Relaxed surfaces of AuSbKRb (Pmmn)

Miller indices refer to the conventional cell with roughly a = 6.6 Å, b = 10.6 Å, c = 8.0 Å. A slab's termination, or an adsorbate's site, needn't be the most stable one. Unless it was free, the lattice is the bulk crystal's, which may come from another functional.

A (010) slab (4 Au, 4 K, 4 Rb and 4 Sb atoms), relaxed in r2SCAN+rVV10:
16
Lattice="6.6239 0 0 0 7.8731 0 0 0 24.8859" pbc="T T F"
Rb 1.656 3.572 7.949
K 4.968 0.269 8.165
Sb 4.968 3.727 9.657
Sb 1.656 0.006 9.783
Au 3.353 5.839 9.927
Au 6.583 5.839 9.927
K 4.968 0.674 11.638
Rb 1.656 3.193 11.687
Rb 4.968 4.68 13.199
K 1.656 7.199 13.248
Au 0.041 2.035 14.959
Au 3.271 2.035 14.959
Sb 4.968 7.867 15.103
Sb 1.656 4.146 15.229
K 1.656 7.604 16.721
Rb 4.968 4.302 16.937

A (011) slab (8 Au, 8 K, 8 Rb and 8 Sb atoms), relaxed in r2SCAN+rVV10 with the first 12 atoms held:
32
Lattice="6.6239 0 0 0 13.2447 0 0 0 28.7305" pbc="T T F"
K 4.968 3.893 12.181
Rb 4.968 10.654 12.261
Sb 1.656 2.117 12.75
Sb 1.656 8.918 12.991
K 4.968 1.052 14.281
Rb 1.656 5.534 14.294
Rb 4.968 7.71 14.437
K 1.656 12.193 14.449
Sb 4.968 4.327 15.74
Sb 4.968 11.128 15.981
Rb 1.656 2.591 16.47
K 1.656 9.351 16.55
Rb 4.968 2.838 8.338
K 4.968 9.385 8.538
Sb 4.968 12.816 9.419
Sb 4.968 6.277 9.72
Rb 1.656 11.428 10.093
K 1.656 5.025 10.244
Au 3.425 0.92 11.168
Au 6.511 0.92 11.168
Au 3.336 7.655 11.341
Au 6.6 7.655 11.341
Au 0.024 5.59 17.389
Au 3.288 5.59 17.389
Au 0.113 12.325 17.562
Au 3.199 12.325 17.562
K 4.968 8.22 18.487
Rb 4.968 1.817 18.638
Sb 1.656 6.967 19.011
Sb 1.656 0.428 19.311
K 1.656 3.86 20.193
Rb 1.656 10.407 20.392

A (031) slab (16 Au, 16 K, 16 Rb and 16 Sb atoms), relaxed in r2SCAN+rVV10 with the first 32 atoms held:
64
Lattice="6.6239 0 0 0 25.9096 0 0 0 27.4406" pbc="T T F"
Sb 4.968 4.447 11.186
Sb 4.968 17.675 11.31
K 4.968 0.877 11.515
K 4.968 9.506 11.53
Rb 4.968 22.621 11.532
Rb 4.968 13.939 11.633
Au 3.379 6.401 12.067
Au 6.557 6.401 12.067
Au 0.067 19.509 12.137
Au 3.245 19.509 12.137
Rb 1.656 11.971 12.571
Rb 1.656 3.289 12.672
K 1.656 16.403 12.674
K 1.656 25.033 12.69
Sb 1.656 8.234 12.894
Sb 1.656 21.463 13.018
Sb 4.968 11.624 14.423
Sb 4.968 24.852 14.546
Rb 4.968 3.888 14.769
K 4.968 8.054 14.751
K 4.968 16.683 14.766
Rb 4.968 21.116 14.869
Au 3.379 13.578 15.304
Au 6.557 13.578 15.304
Au 0.067 0.777 15.373
Au 3.245 0.777 15.373
Rb 1.656 19.148 15.808
K 1.656 6.3 15.926
Rb 1.656 10.466 15.908
K 1.656 23.58 15.911
Sb 1.656 15.412 16.131
Sb 1.656 2.73 16.254
K 4.968 1.027 7.543
Rb 4.968 14.284 7.452
Sb 4.968 23.286 8.009
Sb 4.968 10.455 8.226
Rb 4.968 6.913 8.623
K 4.968 19.912 8.739
Au 0.109 12.155 9.233
Au 3.203 12.155 9.233
Rb 1.656 22.03 9.243
Au 0.086 24.899 9.201
Au 3.226 24.899 9.201
K 1.656 9.375 9.311
Rb 1.656 4.523 9.432
Sb 1.656 14.272 9.726
K 1.656 17.614 9.654
Sb 1.656 1.049 9.778
Sb 4.968 6.128 17.662
Sb 4.968 18.815 17.715
K 4.968 15.473 17.786
Rb 4.968 2.654 18.008
K 4.968 23.711 18.129
Au 3.398 8.188 18.24
Au 6.538 8.188 18.24
Rb 4.968 11.057 18.198
Au 3.421 20.932 18.208
Au 6.515 20.932 18.208
K 1.656 13.174 18.701
Rb 1.656 0.264 18.818
Sb 1.656 22.631 19.215
Sb 1.656 9.801 19.432
K 1.656 6.15 19.898
Rb 1.656 18.803 19.989
